Relaxed structures from a DFT study of the gas-phase reaction SiCl3(CH2CH2CH3) + Si(NH2)4 → SiCl2(NH2)(CH2CH2CH3) + SiCl(NH2)3; second reactant: a molecular model of an amino group, surface modeled: silicon nitride

They can include metastable forms and fragments. Learned potentials proposed many of the starting structures.

The products' complex (3 C, 3 Cl, 15 H, 4 N and 2 Si atoms, singlet), relaxed in ωB97X-D3(BJ):
27
pbc="F F F"
C 2.848 1.316 0.697
H 3.091 0.576 -0.083
H 3.366 2.255 0.444
H 3.263 0.949 1.65
C 1.338 1.53 0.793
H 0.851 0.582 1.072
H 1.115 2.243 1.604
C 0.729 2.042 -0.519
H 0.889 1.309 -1.33
H 1.227 2.972 -0.844
Si -1.081 2.393 -0.437
Cl -1.626 3.272 -2.224
Cl -1.504 3.774 1.023
Cl 1.283 -1.711 -1.174
N -2.014 1.016 -0.067
H -1.941 0.203 -0.677
H -2.97 1.166 0.222
Si -0.433 -2.38 -0.221
N -1.664 -1.882 -1.323
H -2.604 -2.211 -1.15
H -1.453 -1.928 -2.31
N -0.1 -4.02 0.086
H 0.522 -4.554 -0.499
H -0.722 -4.595 0.631
N -0.848 -1.672 1.26
H -1.216 -0.73 1.278
H -0.346 -1.915 2.099

An intermediate (3 C, 3 Cl, 15 H, 4 N and 2 Si atoms, singlet), relaxed in ωB97X-D3(BJ):
27
pbc="F F F"
C -0.167 1.624 -3.474
H 0.395 2.429 -3.972
H -1.144 1.53 -3.976
H 0.389 0.685 -3.623
C -0.332 1.909 -1.983
H -0.813 2.89 -1.831
H 0.667 1.967 -1.523
C -1.164 0.824 -1.279
H -0.778 -0.178 -1.528
H -2.217 0.851 -1.608
Si -1.136 0.939 0.553
Cl -2.73 -0.001 1.415
Cl 2.278 -0.272 -0.858
Cl -1.179 2.877 1.204
N -0.442 -1.873 3.102
H -0.114 -1.71 4.04
H -1.443 -1.957 3.048
Si 0.505 -1.465 1.759
N 2.133 -1.517 2.248
H 2.811 -1.251 1.542
H 2.456 -2.302 2.794
N 0.379 0.297 1.235
H 1.139 0.265 0.401
H 0.758 0.904 1.96
N -0.134 -2.217 0.374
H -0.533 -3.141 0.45
H 0.416 -2.106 -0.471

The products' complex (3 C, 3 Cl, 15 H, 4 N and 2 Si atoms, singlet), relaxed in ωB97X-D3(BJ):
27
pbc="F F F"
C -2.088 -1.192 -2.515
H -2.358 -0.529 -3.354
H -2.714 -2.095 -2.585
H -1.038 -1.497 -2.654
C -2.276 -0.486 -1.173
H -3.338 -0.222 -1.036
H -2.024 -1.176 -0.352
C -1.417 0.779 -1.047
H -0.348 0.532 -1.166
H -1.657 1.504 -1.844
Si -1.605 1.646 0.572
Cl -3.52 2.329 0.843
Cl -0.418 3.353 0.469
Cl 1.053 -1.944 -0.265
N 3.87 -1.23 0.289
H 4.011 -2.205 0.081
H 4.718 -0.754 0.553
Si 2.334 -0.605 0.665
N 2.313 1.007 0.153
H 1.619 1.676 0.451
H 2.764 1.28 -0.707
N -1.242 0.68 1.911
H -0.339 0.221 1.994
H -1.631 0.916 2.811
N 1.709 -0.571 2.27
H 2.166 0.034 2.939
H 1.457 -1.451 2.697
